Relaxed structures from a DFT study of In in place of Li at the 180° domain wall on (11-20) in R3c LiNbO3

They can include metastable forms and reference structures, such as a clean host or a free molecule. Learned potentials proposed many of the starting structures, and made any amorphous part.

The defect with the wall at one place (InLi43Nb44O132, charge +2), relaxed in r2SCAN+rVV10:
220
Lattice="9.2254 2.9541 0 -9.2254 5.9081 0 4.6119 1.4767 28.1051" pbc="T T T"
O -1.556 2.263 0.291
O 3.054 4.905 0.34
O -6.169 5.213 0.291
O -1.558 7.859 0.342
O 3.146 2.049 0.621
O -1.467 5.005 0.621
Nb 4.095 3.544 1.237
Nb -0.514 6.497 1.234
Nb -2.814 3.524 1.3
Li 0.179 3.575 1.314
Li 7.056 3.59 1.289
Nb -7.429 6.481 1.301
Li -4.433 6.529 1.316
Li 2.444 6.542 1.291
O 5.474 4.985 1.947
O 0.862 7.94 1.949
O 5.443 2.274 2.202
O 0.83 5.228 2.202
O 0.867 1.936 2.253
O -3.745 4.889 2.254
O -1.429 3.41 2.817
O -6.042 6.364 2.815
O 3.182 3.77 2.924
O -1.431 6.725 2.925
O 7.769 3.519 3.158
O 3.158 6.471 3.159
Nb -0.54 2.05 3.812
Li 2.484 2.095 3.8
Nb -5.153 5.005 3.811
Li -2.126 5.048 3.799
Nb 1.764 4.997 3.817
Li 4.758 4.991 3.809
Nb -2.844 7.946 3.813
Li 0.149 7.943 3.814
O 0.878 3.491 4.49
O -3.735 6.446 4.491
O 0.861 0.773 4.716
O -3.753 3.726 4.717
O 5.496 3.396 4.831
O 0.886 6.35 4.833
O 3.188 4.897 5.397
O -1.426 7.854 5.395
O -1.425 2.277 5.467
O -6.04 5.233 5.464
O 3.17 2.033 5.711
O -1.441 4.983 5.709
Nb 4.079 3.546 6.333
Nb -0.548 6.504 6.346
Li 2.459 6.52 6.347
Nb 1.749 0.587 6.36
Nb -2.859 3.538 6.355
Li 0.143 3.536 6.356
Li 7.073 3.561 6.356
Li -4.462 6.492 6.362
O 5.502 4.975 7.037
O 0.886 7.93 7.038
O 5.481 2.249 7.288
O 0.864 5.195 7.286
O 0.873 1.928 7.369
O -3.731 4.877 7.371
O -1.432 3.414 7.945
O -6.044 6.372 7.934
O 3.203 3.753 8.03
O -1.42 6.701 8.022
O 7.791 3.513 8.268
O 3.173 6.46 8.261
Nb 6.381 2.048 8.908
Nb -0.556 2.078 8.91
Li 2.472 2.085 8.875
Nb -5.171 5.032 8.9
Li -2.174 5.031 8.865
Nb 1.785 4.984 8.882
Li 4.777 5.004 8.892
Li 0.171 7.98 8.908
O 0.892 3.493 9.599
O -3.723 6.443 9.589
O 10.108 3.742 9.829
O 5.463 6.664 9.84
O 5.507 3.406 9.93
O 0.901 6.349 9.921
O 3.201 4.883 10.51
O -1.398 7.834 10.472
O 7.796 5.223 10.598
O 3.2 8.182 10.573
O 3.201 2.026 10.806
O -1.462 4.953 10.768
Nb 1.829 0.664 11.429
Nb 4.116 3.566 11.449
Nb -0.526 6.431 11.355
Li 0.189 3.526 11.471
Li 7.138 3.51 11.48
Li -4.403 6.489 11.484
Li 2.453 6.523 11.462
Nb 6.356 6.466 11.451
O 0.932 7.93 12.1
O 5.481 4.975 12.186
O 5.513 2.26 12.389
O 0.862 5.23 12.421
O 0.866 1.901 12.49
O -3.731 4.868 12.492
O -1.438 3.47 13.055
O 3.163 3.715 13.113
O -6.047 6.352 13.068
O -1.393 6.738 13.074
O 7.814 3.537 13.39
O 3.137 6.467 13.382
Li 2.471 2.038 14.039
Nb 1.863 4.959 14.034
Li -2.116 5.122 13.998
In 0.19 7.972 14.041
Nb 4.117 7.954 14.031
Nb 6.328 2.114 14.08
Li 4.789 5.062 14.079
Nb 8.68 5.15 14.06
O 0.856 3.481 14.712
O -3.754 6.485 14.707
O 5.367 3.426 15.012
O 10.008 3.775 15.024
O 5.338 6.705 15.044
O 0.8 6.269 15.061
O 3.101 4.831 15.617
O -1.451 7.809 15.558
O 7.66 5.197 15.667
O 3.043 8.152 15.652
O 2.987 2.113 15.978
O -1.645 5.082 15.957
Li 3.609 6.505 16.621
Nb 6.599 6.576 16.623
Li 1.319 3.54 16.67
Nb 4.288 3.615 16.709
Li 8.261 3.563 16.653
Li -3.363 6.508 16.682
Nb 2.057 9.506 16.663
Nb -0.346 6.503 16.791
O 5.27 5.093 17.307
O 0.665 8.02 17.271
O 9.886 4.83 17.538
O 5.256 2.226 17.59
O 0.639 5.14 17.602
O 5.266 7.803 17.553
O 2.936 3.723 18.177
O -1.695 6.672 18.172
O 7.555 6.319 18.258
O 2.952 9.286 18.296
O 7.559 3.614 18.503
O 2.939 6.571 18.506
Li 3.625 2.097 19.204
Nb 6.6 2.183 19.223
Li -1.002 5.013 19.228
Nb 2.032 5.1 19.222
Li 5.976 5.088 19.196
Nb 8.966 5.066 19.195
Li 1.343 8.021 19.205
Nb 4.355 8.005 19.229
O 0.639 3.616 19.846
O -3.974 6.564 19.85
O 5.23 3.381 20.072
O 0.616 6.326 20.061
O 9.846 3.717 20.169
O 5.237 6.657 20.18
O 7.544 5.191 20.738
O 2.93 8.139 20.743
O 2.951 4.875 20.818
O -1.668 7.817 20.798
O 2.93 2.143 21.061
O -1.687 5.092 21.07
Li 8.285 3.582 21.734
Nb 2.05 9.495 21.744
Li 1.345 3.555 21.758
Nb 4.338 3.571 21.793
Li -3.25 6.504 21.756
Nb -0.264 6.526 21.762
Li 3.669 6.538 21.752
Nb 6.671 6.53 21.754
O 5.256 5.081 22.401
O 0.638 8.04 22.39
O 9.855 4.841 22.64
O 5.24 7.791 22.64
O 5.243 2.218 22.7
O 0.628 5.177 22.698
O 2.93 3.72 23.266
O -1.681 6.678 23.263
O 7.567 6.346 23.39
O 2.951 9.299 23.38
O 7.552 3.624 23.607
O 2.938 6.578 23.609
Li 3.662 2.123 24.299
Li 5.946 5.024 24.315
Li -0.95 5.084 24.289
Nb 2.039 5.091 24.3
Nb 8.967 5.064 24.299
Nb -2.561 8.036 24.294
Li 1.329 7.981 24.305
Nb 4.352 8.022 24.297
O 0.662 3.597 24.943
O -3.952 6.555 24.942
O 5.249 3.343 25.174
O 0.637 6.296 25.174
O 9.859 3.705 25.286
O 5.245 6.663 25.286
O 7.561 5.179 25.846
O 2.948 8.135 25.845
O 2.992 4.842 25.895
O -1.619 7.796 25.897
O 7.571 8.038 26.15
O 12.183 5.084 26.153
Li 1.374 3.521 26.815
Li 8.254 3.543 26.79
Li -3.243 6.478 26.813
Li 3.642 6.497 26.787
Nb 6.633 6.549 26.807
Nb 2.02 9.502 26.811
Nb 4.334 3.567 26.874
Nb -0.283 6.52 26.881
O 5.287 5.063 27.478
O 0.676 8.014 27.48
O 5.383 2.208 27.759
O 9.991 4.848 27.808
O 0.771 5.161 27.758
O 5.379 7.806 27.809

The defect with the wall at one place (InLi43Nb44O132, charge +2), relaxed in r2SCAN+rVV10:
220
Lattice="9.2254 2.9541 0 -9.2254 5.9081 0 4.6119 1.4767 28.1051" pbc="T T T"
O -1.558 2.26 0.293
O 3.057 4.901 0.338
O -6.171 5.211 0.294
O -1.553 7.855 0.341
O 3.15 2.047 0.623
O -1.463 5.004 0.622
Nb 4.095 3.542 1.245
Nb -0.512 6.492 1.243
Nb -2.811 3.521 1.303
Li 0.183 3.573 1.317
Li 7.061 3.587 1.295
Nb -7.429 6.479 1.302
Li -4.43 6.528 1.321
Li 2.448 6.539 1.295
O 5.475 4.982 1.948
O 0.863 7.938 1.951
O 5.45 2.274 2.202
O 0.836 5.227 2.201
O 0.873 1.936 2.255
O -3.739 4.888 2.254
O -1.424 3.406 2.817
O -6.037 6.36 2.815
O 3.185 3.764 2.925
O -1.428 6.72 2.926
O 7.776 3.513 3.16
O 3.164 6.465 3.159
Nb -0.532 2.046 3.814
Li 2.486 2.088 3.804
Nb -5.147 5.001 3.812
Li -2.123 5.042 3.803
Nb 1.767 4.998 3.823
Li 4.764 4.993 3.813
Nb -2.842 7.946 3.817
Li 0.154 7.945 3.818
O 0.882 3.491 4.492
O -3.731 6.446 4.491
O 0.87 0.772 4.716
O -3.744 3.724 4.716
O 5.5 3.396 4.831
O 0.889 6.349 4.833
O 3.191 4.895 5.398
O -1.423 7.849 5.398
O -1.418 2.271 5.466
O -6.032 5.227 5.463
O 3.178 2.031 5.71
O -1.432 4.981 5.709
Nb 4.082 3.545 6.338
Nb 1.759 0.584 6.363
Nb -2.85 3.535 6.357
Li 0.148 3.532 6.363
Li 7.081 3.559 6.361
Li -4.46 6.487 6.364
Nb -0.543 6.502 6.351
Li 2.465 6.518 6.354
O 5.508 4.97 7.035
O 0.894 7.924 7.036
O 5.484 2.245 7.288
O 0.87 5.194 7.292
O 0.886 1.924 7.364
O -3.719 4.875 7.365
O -1.421 3.406 7.938
O -6.031 6.363 7.929
O 3.21 3.748 8.035
O -1.41 6.696 8.03
O 7.799 3.5 8.268
O 3.182 6.449 8.264
Nb 6.385 2.044 8.905
Nb -0.549 2.069 8.914
Li 2.484 2.075 8.876
Nb -5.157 5.021 8.902
Li -2.162 5.018 8.874
Nb 1.792 4.98 8.887
Li 4.797 5.006 8.894
Li 0.188 7.977 8.903
O 0.903 3.486 9.596
O -3.713 6.439 9.588
O 10.123 3.729 9.82
O 5.484 6.659 9.831
O 5.513 3.398 9.934
O 0.906 6.343 9.934
O 3.205 4.878 10.523
O -1.401 7.832 10.493
O 7.816 5.213 10.587
O 3.214 8.172 10.564
O 3.219 2.023 10.808
O -1.438 4.952 10.777
Nb 1.836 0.667 11.427
Nb -0.519 6.443 11.362
Li 0.164 3.505 11.466
Li 7.15 3.531 11.489
Nb 4.129 3.567 11.452
Li -4.415 6.469 11.489
Li 2.483 6.535 11.468
Nb 6.358 6.481 11.464
O 0.95 7.919 12.109
O 5.508 4.956 12.182
O 5.526 2.24 12.398
O 0.885 5.202 12.427
O 0.896 1.908 12.467
O -3.707 4.871 12.468
O -1.41 3.44 13.035
O -6.015 6.328 13.044
O 3.205 3.69 13.141
O -1.349 6.712 13.114
O 7.86 3.503 13.405
O 3.173 6.442 13.381
Nb 1.861 4.918 14.004
Li -2.145 5.032 14.047
Li 2.484 1.968 14.078
Nb 6.351 2.057 14.059
Li 4.842 5.031 14.106
Nb 8.68 5.124 14.071
Nb 4.087 7.943 14.062
In 0.249 7.962 14.073
O 0.871 3.48 14.735
O -3.731 6.455 14.72
O 10.146 3.801 14.957
O 5.49 6.716 14.965
O 5.511 3.394 15.065
O 0.941 6.283 15.087
O 3.212 4.863 15.606
O -1.369 7.812 15.585
O 7.743 5.239 15.676
O 3.12 8.188 15.655
O -1.462 4.989 15.941
O 3.173 2.028 15.952
Li 2.484 6.506 16.544
Nb 4.096 3.527 16.646
Li 0.133 3.58 16.613
Li 7.123 3.556 16.569
Li -4.439 6.556 16.599
Nb -0.531 6.413 16.746
Nb 6.377 6.526 16.674
Nb 11.057 3.585 16.752
O 0.829 7.97 17.231
O 5.443 5.01 17.271
O 5.355 2.267 17.59
O 9.945 4.912 17.556
O 0.727 5.214 17.583
O 5.317 7.86 17.56
O 3.043 3.716 18.242
O 7.669 6.345 18.189
O 3.056 9.317 18.21
O -1.596 6.645 18.266
O 7.574 3.602 18.519
O 2.941 6.569 18.516
Li 3.647 2.085 19.234
Nb 6.577 2.173 19.206
Li 5.916 5.038 19.234
Nb 2.021 5.089 19.213
Nb 8.906 5.086 19.23
Li 1.288 7.975 19.244
Li -0.98 5.003 19.263
Nb 4.32 8.007 19.25
O 0.644 3.621 19.851
O -3.98 6.559 19.861
O 5.246 3.372 20.105
O 0.634 6.314 20.094
O 9.85 3.717 20.151
O 5.24 6.65 20.159
O 7.533 5.206 20.724
O 2.919 8.158 20.715
O 2.948 4.875 20.827
O -1.677 7.803 20.818
O 2.929 2.148 21.064
O -1.688 5.089 21.077
Li 8.248 3.572 21.732
Nb 11.248 3.615 21.744
Li 1.334 3.586 21.762
Nb 4.326 3.584 21.806
Li -3.255 6.534 21.755
Nb -0.281 6.549 21.766
Li 3.634 6.539 21.752
Nb 6.643 6.56 21.773
O 5.252 5.089 22.411
O 0.634 8.052 22.395
O 9.846 4.85 22.632
O 5.229 7.796 22.63
O 5.229 2.225 22.717
O 0.61 5.189 22.717
O 2.916 3.718 23.274
O -1.693 6.674 23.28
O 7.562 6.346 23.385
O 2.945 9.297 23.366
O 7.548 3.625 23.608
O 2.933 6.579 23.608
Li 3.66 2.124 24.296
Li 5.943 5.024 24.321
Li -0.946 5.088 24.286
Nb 2.026 5.096 24.298
Nb 8.96 5.062 24.309
Nb -2.567 8.037 24.299
Li 1.327 7.986 24.305
Nb 4.338 8.026 24.307
O 0.654 3.596 24.948
O -3.961 6.555 24.945
O 5.246 3.347 25.179
O 0.636 6.303 25.181
O 9.859 3.706 25.282
O 5.244 6.667 25.281
O 7.557 5.18 25.841
O 2.945 8.137 25.838
O 2.983 4.841 25.896
O -1.626 7.798 25.905
O 7.572 8.038 26.15
O 12.183 5.083 26.153
Li 1.375 3.527 26.816
Li 8.247 3.542 26.793
Nb 11.242 3.601 26.821
Li -3.242 6.483 26.816
Li 3.631 6.495 26.787
Nb 6.629 6.556 26.812
Nb 4.33 3.571 26.873
Nb -0.284 6.522 26.885
O 5.285 5.066 27.477
O 0.676 8.017 27.481
O 5.382 2.213 27.762
O 9.994 4.847 27.805
O 0.77 5.164 27.762
O 5.383 7.805 27.807
